Relaxed surfaces of MnCo2Al4 (R-3m)

Miller indices refer to the conventional cell with roughly a = 4.0 Å, c = 19.3 Å. A slab's termination, or an adsorbate's site, needn't be the most stable one. Unless it was free, the lattice is the bulk crystal's, which may come from another functional.

A (0001) slab (8 Al, 4 Co and 2 Mn atoms), relaxed in RPBE:
14
Lattice="4.1283 0 0 -2.0642 3.5752 0 0 0 25.9945" pbc="T T F"
Al 0 2.383 7.231
Co 0 0 8.23
Al 2.064 1.192 8.591
Mn 0 2.383 9.771
Al 0 0 10.81
Co 2.064 1.192 11.19
Al 0 2.383 12.332
Al 2.064 1.192 13.663
Co 0 2.383 14.804
Al 0 0 15.185
Mn 2.064 1.192 16.224
Al 0 2.383 17.404
Co 0 0 17.765
Al 2.064 1.192 18.763

A (0001) slab with H added as an adsorbate (24 Al, 12 Co, 1 H and 6 Mn atoms, net moment 0.9 μB), relaxed in RPBE with the first 30 atoms held:
43
Lattice="0 7.1505 0 -6.1925 3.5752 0 0 0 25.9945" pbc="T T F"
Al -4.128 2.383 5.981
Al 0 2.383 5.981
Al -2.064 5.959 5.981
Co 0 0 6.98
Co -2.064 3.575 6.98
Co -4.128 7.15 6.98
Al -2.064 1.192 7.341
Al -4.128 4.767 7.341
Al 0 4.767 7.341
Mn -4.128 2.383 8.521
Mn 0 2.383 8.521
Mn -2.064 5.959 8.521
Al 0 0 9.56
Al -2.064 3.575 9.56
Al -4.128 7.15 9.56
Co -2.064 1.192 9.94
Co -4.128 4.767 9.94
Co 0 4.767 9.94
Al -4.128 2.383 11.082
Al 0 2.383 11.082
Al -2.064 5.959 11.082
Al -2.064 1.192 12.413
Al -4.128 4.767 12.413
Al 0 4.767 12.413
Co -4.128 2.383 13.554
Co 0 2.383 13.554
Co -2.064 5.959 13.554
Al 0 0 13.935
Al -2.064 3.575 13.935
Al -4.128 7.15 13.935
Mn -4.113 4.776 14.967
Mn -0.012 4.774 14.967
Mn -2.065 8.328 14.967
Al -0.012 2.368 16.092
Al -4.148 9.531 16.092
Al -2.05 5.967 16.156
Co -2.082 3.569 16.532
Co -4.142 7.138 16.532
Co -6.189 3.577 16.679
Al -0.001 4.699 17.502
Al -4.111 4.777 17.502
Al -2.124 8.375 17.502
H -5.698 3.861 18.159
